Relaxed surfaces of Ni5GeB2 (I4/mcm)

Miller indices refer to the conventional cell with roughly a = 5.6 Å, c = 9.9 Å. A slab's termination, or an adsorbate's site, needn't be the most stable one. Unless it was free, the lattice is the bulk crystal's, which may come from another functional.

A (001) slab (8 B, 4 Ge and 20 Ni atoms), relaxed in RPBE:
32
Lattice="5.5881 0 0 0 5.5881 0 0 0 24.4946" pbc="T T F"
Ge 0 0 6.837
Ni 1.751 0.89 8.293
Ni 4.698 1.751 8.293
Ni 0.89 3.837 8.293
Ni 3.837 4.698 8.293
Ni 2.794 2.794 9.476
B 3.463 0.694 9.551
B 0.694 2.125 9.551
B 4.894 3.463 9.551
B 2.125 4.894 9.551
Ni 0 0 9.753
Ni 1.909 0.989 10.993
Ni 4.599 1.909 10.993
Ni 0.989 3.679 10.993
Ni 3.679 4.599 10.993
Ge 0 0 12.184
Ge 2.794 2.794 12.311
Ni 3.783 0.885 13.502
Ni 0.885 1.805 13.502
Ni 4.703 3.783 13.502
Ni 1.805 4.703 13.502
Ni 2.794 2.794 14.742
B 2.1 0.669 14.944
B 4.919 2.1 14.944
B 0.669 3.488 14.944
B 3.488 4.919 14.944
Ni 0 0 15.018
Ni 3.684 1.043 16.201
Ni 1.043 1.904 16.201
Ni 4.545 3.684 16.201
Ni 1.904 4.545 16.201
Ge 2.794 2.794 17.658

A (001) slab with CO2H added as an adsorbate (16 B, 1 C, 8 Ge, 1 H, 40 Ni and 2 O atoms), relaxed in RPBE with the first 34 atoms held:
68
Lattice="5.5881 5.5881 0 -5.5881 5.5881 0 0 0 24.4946" pbc="T T F"
Ge 0 0 5.587
Ge 0 5.588 5.587
Ni -0.89 1.751 7.043
Ni 0.89 3.837 7.043
Ni -1.751 4.698 7.043
Ni 3.837 4.698 7.043
Ni -3.837 6.478 7.043
Ni 1.751 6.478 7.043
Ni -0.89 7.34 7.043
Ni 0.89 9.425 7.043
Ni -2.794 2.794 8.226
Ni 2.794 2.794 8.226
B 0.694 2.125 8.301
B -0.694 3.463 8.301
B -3.463 4.894 8.301
B 2.125 4.894 8.301
B -2.125 6.282 8.301
B 3.463 6.282 8.301
B 0.694 7.713 8.301
B -0.694 9.051 8.301
Ni 0 0 8.503
Ni 0 5.588 8.503
Ni -0.989 1.909 9.743
Ni 0.989 3.679 9.743
Ni -1.909 4.599 9.743
Ni 3.679 4.599 9.743
Ni -3.679 6.577 9.743
Ni 1.909 6.577 9.743
Ni -0.989 7.497 9.743
Ni 0.989 9.267 9.743
Ge 0 0 10.934
Ge 0 5.588 10.934
Ge -2.794 2.794 11.061
Ge 2.794 2.794 11.061
Ni 0.902 1.82 12.235
Ni -0.894 3.772 12.236
Ni -1.862 6.428 12.216
Ni 3.715 6.455 12.21
Ni -0.902 9.354 12.229
Ni -3.805 4.65 12.251
Ni 1.766 4.622 12.266
Ni 0.92 7.393 12.264
Ni -2.748 8.305 13.532
Ni -2.714 2.808 13.559
B 3.459 4.895 13.642
B -0.693 2.088 13.694
B 0.612 3.452 13.666
B -2.124 4.889 13.698
Ni -0.071 5.589 13.702
Ni 5.557 5.618 13.687
B -3.481 6.242 13.706
B 2.089 6.238 13.663
B -0.714 7.676 13.683
B 0.637 9.067 13.651
Ni 1.019 1.894 14.94
Ni -3.784 4.542 14.914
Ni 1.84 4.526 14.874
Ni 3.667 6.551 14.943
Ni 1.007 7.485 14.883
Ni -1.031 9.338 14.932
Ni -1.003 3.717 15.143
Ni -1.902 6.612 15.076
Ge 2.783 2.888 16.369
Ge 2.712 8.314 16.357
C -0.768 4.7 16.803
O -1.167 5.877 16.915
H 0.112 3.279 17.693
O -0.175 4.186 17.912

A (001) slab with CO2H added as an adsorbate (16 B, 1 C, 8 Ge, 1 H, 40 Ni and 2 O atoms), relaxed in RPBE with the first 34 atoms held:
68
Lattice="5.5881 5.5881 0 -5.5881 5.5881 0 0 0 24.4946" pbc="T T F"
Ge 0 0 5.587
Ge 0 5.588 5.587
Ni -0.89 1.751 7.043
Ni 0.89 3.837 7.043
Ni -1.751 4.698 7.043
Ni 3.837 4.698 7.043
Ni -3.837 6.478 7.043
Ni 1.751 6.478 7.043
Ni -0.89 7.34 7.043
Ni 0.89 9.425 7.043
Ni -2.794 2.794 8.226
Ni 2.794 2.794 8.226
B 0.694 2.125 8.301
B -0.694 3.463 8.301
B -3.463 4.894 8.301
B 2.125 4.894 8.301
B -2.125 6.282 8.301
B 3.463 6.282 8.301
B 0.694 7.713 8.301
B -0.694 9.051 8.301
Ni 0 0 8.503
Ni 0 5.588 8.503
Ni -0.989 1.909 9.743
Ni 0.989 3.679 9.743
Ni -1.909 4.599 9.743
Ni 3.679 4.599 9.743
Ni -3.679 6.577 9.743
Ni 1.909 6.577 9.743
Ni -0.989 7.497 9.743
Ni 0.989 9.267 9.743
Ge 0 0 10.934
Ge 0 5.588 10.934
Ge -2.794 2.794 11.061
Ge 2.794 2.794 11.061
Ni -0.91 3.785 12.227
Ni 1.806 4.686 12.242
Ni -1.839 6.499 12.23
Ni 0.895 7.435 12.23
Ni -0.917 9.361 12.244
Ni 0.905 1.811 12.254
Ni -3.779 4.652 12.251
Ni 3.764 6.452 12.254
Ni 2.843 8.301 13.549
Ni 2.804 2.821 13.559
B -2.095 4.924 13.64
B -0.703 2.132 13.651
B 0.659 3.505 13.659
B 3.481 4.913 13.722
Ni -0.009 5.629 13.684
Ni 5.553 5.557 13.69
B -3.489 6.258 13.654
B 2.141 6.262 13.709
B -0.687 7.702 13.699
B 0.648 9.057 13.668
Ni 0.962 1.865 14.891
Ni -1.016 3.772 14.931
Ni -3.681 4.552 14.871
Ni 1.835 4.588 14.935
Ni -1.911 6.582 14.94
Ni 1.027 7.474 14.937
Ni -1.015 9.243 15.053
Ni 3.825 6.654 15.167
Ge 2.682 2.716 16.345
Ge -2.852 2.878 16.364
C 4.691 5.896 16.748
O -0.644 10.264 16.843
H -0.757 1.966 17.659
O -0.515 1.034 17.833

A (001) slab with CO2H added as an adsorbate (16 B, 1 C, 8 Ge, 1 H, 40 Ni and 2 O atoms), relaxed in RPBE with the first 34 atoms held:
68
Lattice="5.5881 5.5881 0 -5.5881 5.5881 0 0 0 24.4946" pbc="T T F"
Ge 0 0 5.587
Ge 0 5.588 5.587
Ni -0.89 1.751 7.043
Ni 0.89 3.837 7.043
Ni -1.751 4.698 7.043
Ni 3.837 4.698 7.043
Ni -3.837 6.478 7.043
Ni 1.751 6.478 7.043
Ni -0.89 7.34 7.043
Ni 0.89 9.425 7.043
Ni -2.794 2.794 8.226
Ni 2.794 2.794 8.226
B 0.694 2.125 8.301
B -0.694 3.463 8.301
B -3.463 4.894 8.301
B 2.125 4.894 8.301
B -2.125 6.282 8.301
B 3.463 6.282 8.301
B 0.694 7.713 8.301
B -0.694 9.051 8.301
Ni 0 0 8.503
Ni 0 5.588 8.503
Ni -0.989 1.909 9.743
Ni 0.989 3.679 9.743
Ni -1.909 4.599 9.743
Ni 3.679 4.599 9.743
Ni -3.679 6.577 9.743
Ni 1.909 6.577 9.743
Ni -0.989 7.497 9.743
Ni 0.989 9.267 9.743
Ge 0 0 10.934
Ge 0 5.588 10.934
Ge -2.794 2.794 11.061
Ge 2.794 2.794 11.061
Ni -0.899 3.776 12.225
Ni -3.801 4.671 12.236
Ni 3.768 6.454 12.229
Ni 0.876 7.413 12.222
Ni 0.924 1.811 12.277
Ni 1.793 4.661 12.261
Ni -1.838 6.491 12.253
Ni -0.916 9.394 12.315
Ni 2.796 8.352 13.483
Ni -2.757 8.394 13.557
Ni 0 0.002 13.735
B -0.7 2.105 13.655
B 0.632 3.496 13.66
B -2.115 4.901 13.652
B 3.464 4.925 13.69
Ni -0.02 5.605 13.703
B -3.503 6.233 13.676
B 2.083 6.26 13.671
B -0.669 7.689 13.693
B 0.659 9.061 13.674
Ni 0.952 1.891 14.93
Ni -1.05 3.71 14.927
Ni -3.696 4.523 14.913
Ni 1.827 4.574 14.924
Ni -1.893 6.568 14.943
Ni 3.697 6.609 14.936
Ni 1.029 7.48 14.939
Ni -0.998 9.338 15.12
Ge 2.709 2.734 16.278
Ge -2.773 2.785 16.378
H -5.087 5.319 16.959
C -0.947 9.71 17.048
O -0.078 10.522 17.657
O -1.778 9.156 17.845

A (001) slab with CO2H added as an adsorbate (16 B, 1 C, 8 Ge, 1 H, 40 Ni and 2 O atoms), relaxed in RPBE with the first 34 atoms held:
68
Lattice="5.5881 5.5881 0 -5.5881 5.5881 0 0 0 24.4946" pbc="T T F"
Ge 0 0 5.587
Ge 0 5.588 5.587
Ni -0.89 1.751 7.043
Ni 0.89 3.837 7.043
Ni -1.751 4.698 7.043
Ni 3.837 4.698 7.043
Ni -3.837 6.478 7.043
Ni 1.751 6.478 7.043
Ni -0.89 7.34 7.043
Ni 0.89 9.425 7.043
Ni -2.794 2.794 8.226
Ni 2.794 2.794 8.226
B 0.694 2.125 8.301
B -0.694 3.463 8.301
B -3.463 4.894 8.301
B 2.125 4.894 8.301
B -2.125 6.282 8.301
B 3.463 6.282 8.301
B 0.694 7.713 8.301
B -0.694 9.051 8.301
Ni 0 0 8.503
Ni 0 5.588 8.503
Ni -0.989 1.909 9.743
Ni 0.989 3.679 9.743
Ni -1.909 4.599 9.743
Ni 3.679 4.599 9.743
Ni -3.679 6.577 9.743
Ni 1.909 6.577 9.743
Ni -0.989 7.497 9.743
Ni 0.989 9.267 9.743
Ge 0 0 10.934
Ge 0 5.588 10.934
Ge -2.794 2.794 11.061
Ge 2.794 2.794 11.061
Ni -0.895 3.792 12.246
Ni -3.793 4.689 12.246
Ni 3.791 6.48 12.246
Ni 0.896 7.382 12.249
Ni 0.887 1.799 12.272
Ni 1.798 4.703 12.269
Ni -1.803 6.471 12.268
Ni -0.879 9.371 12.262
Ni -2.791 2.791 13.492
Ni -2.788 8.386 13.461
B -0.679 2.098 13.696
B 0.643 3.493 13.678
B -2.1 4.909 13.696
B 3.496 4.937 13.682
B -3.496 6.229 13.679
B 2.102 6.261 13.696
B -0.646 7.683 13.686
B 0.674 9.074 13.7
Ni -0.003 5.588 13.776
Ni -0.001 11.171 13.773
Ni 1.044 1.903 14.93
Ni 1.901 4.54 14.935
Ni -1.911 6.632 14.935
Ni -1.047 9.27 14.946
Ni -1.042 3.679 14.957
Ni -3.679 4.541 14.954
Ni 3.681 6.627 14.956
Ni 1.048 7.491 14.953
Ge 2.783 2.789 16.331
Ge 2.793 8.379 16.416
O 2.627 2.723 18.23
O -0.893 9.255 18.489
C -1.925 8.782 18.937
H -2.127 8.686 20.025
